Relaxed crystal structures

Hf2Ni3Ge4 (Cmce), relaxed in r2SCAN:
{"group": "Cmce", "cell": {"a": 5.37, "b": 13.821, "c": 7.011}, "sites": [["Hf", "8f", 0, 0.1075, 0.4048], ["Ni", "8e", 0.25, 0.2748, 0.25], ["Ni", "4a", 0, 0, 0], ["Ge", "8e", 0.25, 0.4441, 0.25], ["Ge", "8f", 0, 0.1838, 0.0302]]}

La2Al3Ge4 (Cmce), relaxed in r2SCAN:
{"group": "Cmce", "cell": {"a": 6.177, "b": 15.172, "c": 8}, "sites": [["La", "8f", 0, 0.1135, 0.4167], ["Al", "8e", 0.25, 0.2842, 0.25], ["Al", "4a", 0, 0, 0], ["Ge", "8e", 0.25, 0.4505, 0.25], ["Ge", "8f", 0, 0.1879, 0.0529]]}

Mo3Ge4Si2 (I4/mmm), relaxed in r2SCAN:
{"group": "I4/mmm", "cell": {"a": 3.28, "c": 24.209}, "sites": [["Mo", "2a", 0, 0, 0], ["Mo", "4e", 0, 0, 0.3354], ["Si", "4e", 0, 0, 0.4474], ["Ge", "4e", 0, 0, 0.1099], ["Ge", "4e", 0, 0, 0.2197]]}

Mo3Ge4Si2 (I4/mmm), relaxed in r2SCAN:
{"group": "I4/mmm", "cell": {"a": 3.386, "c": 23.613}, "sites": [["Mo", "2a", 0, 0, 0], ["Mo", "4e", 0, 0, 0.3301], ["Si", "4d", 0, 0.5, 0.25], ["Ge", "4e", 0, 0, 0.4449], ["Ge", "4e", 0, 0, 0.1192]]}

Mo3Ge4Si2 (Pnma), relaxed in r2SCAN:
{"group": "Pnma", "cell": {"a": 6.238, "b": 10.289, "c": 8.495}, "sites": [["Mo", "4c", 0.2492, 0.25, 0.3313], ["Mo", "8d", 0.2538, 0.5821, 0.3281], ["Ge", "4c", 0.0686, 0.25, 0.6288], ["Ge", "8d", 0.0668, 0.5826, 0.6291], ["Ge", "4c", 0.1264, 0.25, 0.0383], ["Si", "8d", 0.1346, 0.5806, 0.0388]]}

Mo3Ge4Si2 (Pmmn), relaxed in r2SCAN:
{"group": "Pmmn", "origin": 2, "cell": {"a": 10.338, "b": 3.446, "c": 7.713}, "sites": [["Mo", "2a", 0.25, 0.25, 0.2504], ["Mo", "4f", 0.5814, 0.25, 0.2468], ["Ge", "2a", 0.25, 0.25, 0.6041], ["Ge", "4f", 0.5835, 0.25, 0.602], ["Ge", "2b", 0.25, 0.75, 0.0013], ["Si", "4f", 0.0807, 0.25, 0.0004]]}

V3Ge4Si2 (C222), relaxed in r2SCAN:
{"group": "C222", "cell": {"a": 4.692, "b": 8.14, "c": 6.496}, "sites": [["V", "2c", 0.5, 0, 0.5], ["V", "4k", 0.25, 0.25, 0.8271], ["Si", "4h", 0, 0.1645, 0.5], ["Ge", "8l", 0.2459, 0.9154, 0.8302]]}

Ta3Ge4Si2 (C222), relaxed in r2SCAN:
{"group": "C222", "cell": {"a": 4.909, "b": 8.498, "c": 6.68}, "sites": [["Ta", "2c", 0.5, 0, 0.5], ["Ta", "4k", 0.25, 0.25, 0.8266], ["Si", "4h", 0, 0.1588, 0.5], ["Ge", "8l", 0.2418, 0.9158, 0.8309]]}

Ta12Ge16Si8H (P1), no spin, relaxed in r2SCAN:
{"group": "P1", "cell": {"a": 9.828, "b": 8.545, "c": 6.682, "alpha": 89.9, "beta": 90.06, "gamma": 90.09}, "sites": [["Ta", "1a", 0.25, 0, 0.5], ["Ta", "1a", 0.7513, -0.0009, 0.5015], ["Ta", "1a", 0, 0.5069, 0.5019], ["Ta", "1a", 0.5009, 0.4995, 0.5007], ["Ta", "1a", 0.1273, 0.2474, 0.8231], ["Ta", "1a", 0.626, 0.2507, 0.8274], ["Ta", "1a", 0.3764, 0.2498, 0.1725], ["Ta", "1a", 0.8758, 0.2495, 0.1742], ["Ta", "1a", 0.3756, 0.7503, 0.8274], ["Ta", "1a", 0.8754, 0.7498, 0.8281], ["Ta", "1a", 0.1255, 0.7482, 0.1736], ["Ta", "1a", 0.6256, 0.7508, 0.1745], ["Si", "1a", 0.0007, 0.132, 0.4904], ["Si", "1a", 0.5011, 0.159, 0.5004], ["Si", "1a", 0.0011, 0.834, 0.5014], ["Si", "1a", 0.5005, 0.8408, 0.5008], ["Si", "1a", 0.2516, 0.6591, 0.5008], ["Si", "1a", 0.749, 0.6609, 0.5014], ["Si", "1a", 0.2557, 0.3432, 0.4989], ["Si", "1a", 0.7501, 0.3426, 0.4994], ["Ge", "1a", 0.1224, 0.9127, 0.8312], ["Ge", "1a", 0.6216, 0.9164, 0.8322], ["Ge", "1a", 0.3799, 0.084, 0.8306], ["Ge", "1a", 0.8782, 0.0837, 0.8342], ["Ge", "1a", 0.3803, 0.9154, 0.17], ["Ge", "1a", 0.8789, 0.9147, 0.1689], ["Ge", "1a", 0.1253, 0.0835, 0.164], ["Ge", "1a", 0.6224, 0.0848, 0.1701], ["Ge", "1a", 0.3724, 0.4161, 0.8328], ["Ge", "1a", 0.8645, 0.4232, 0.8371], ["Ge", "1a", 0.1311, 0.582, 0.8336], ["Ge", "1a", 0.6275, 0.586, 0.8321], ["Ge", "1a", 0.1283, 0.4132, 0.1716], ["Ge", "1a", 0.629, 0.4158, 0.1696], ["Ge", "1a", 0.3716, 0.5844, 0.17], ["Ge", "1a", 0.8712, 0.5853, 0.1715], ["H", "1a", 0.0023, 0.3043, 0.6229]]}

U2Mo3Ge4 (P21/c), relaxed in r2SCAN:
{"group": "P2_1/c", "cell": {"a": 7.059, "b": 7.043, "c": 6.917, "beta": 109.65}, "sites": [["U", "4e", 0.3111, 0.6663, 0.9481], ["Mo", "2a", 0, 0, 0], ["Mo", "4e", 0.2554, 0.1551, 0.7452], ["Ge", "4e", 0.4034, 0.0479, 0.134], ["Ge", "4e", 1.0067, 0.3592, 0.8644]]}

Mo3Ge4Si2 (Pnma), relaxed in r2SCAN:
{"group": "Pnma", "cell": {"a": 18.718, "b": 3.429, "c": 8.497}, "sites": [["Mo", "4c", 0.0854, 0.25, 0.3324], ["Mo", "4c", 0.4156, 0.25, 0.3264], ["Mo", "4c", 0.7516, 0.25, 0.329], ["Ge", "4c", 0.0236, 0.25, 0.6275], ["Ge", "4c", 0.3535, 0.25, 0.6315], ["Ge", "4c", 0.6904, 0.25, 0.6282], ["Ge", "4c", 0.0454, 0.25, 0.0406], ["Si", "4c", 0.3765, 0.25, 0.0386], ["Si", "4c", 0.7099, 0.25, 0.0371]]}

Mo3Ge4Si2 (P4/nmm), relaxed in r2SCAN:
{"group": "P4/nmm", "origin": 2, "cell": {"a": 3.447, "c": 23.136}, "sites": [["Mo", "2c", 0.25, 0.25, 0.0854], ["Mo", "2c", 0.25, 0.25, 0.4158], ["Mo", "2c", 0.25, 0.25, 0.747], ["Ge", "2c", 0.25, 0.25, 0.2032], ["Ge", "2c", 0.25, 0.25, 0.5346], ["Ge", "2c", 0.25, 0.25, 0.8652], ["Ge", "2a", 0.75, 0.25, 0], ["Si", "4f", 0.75, 0.25, 0.3344]]}
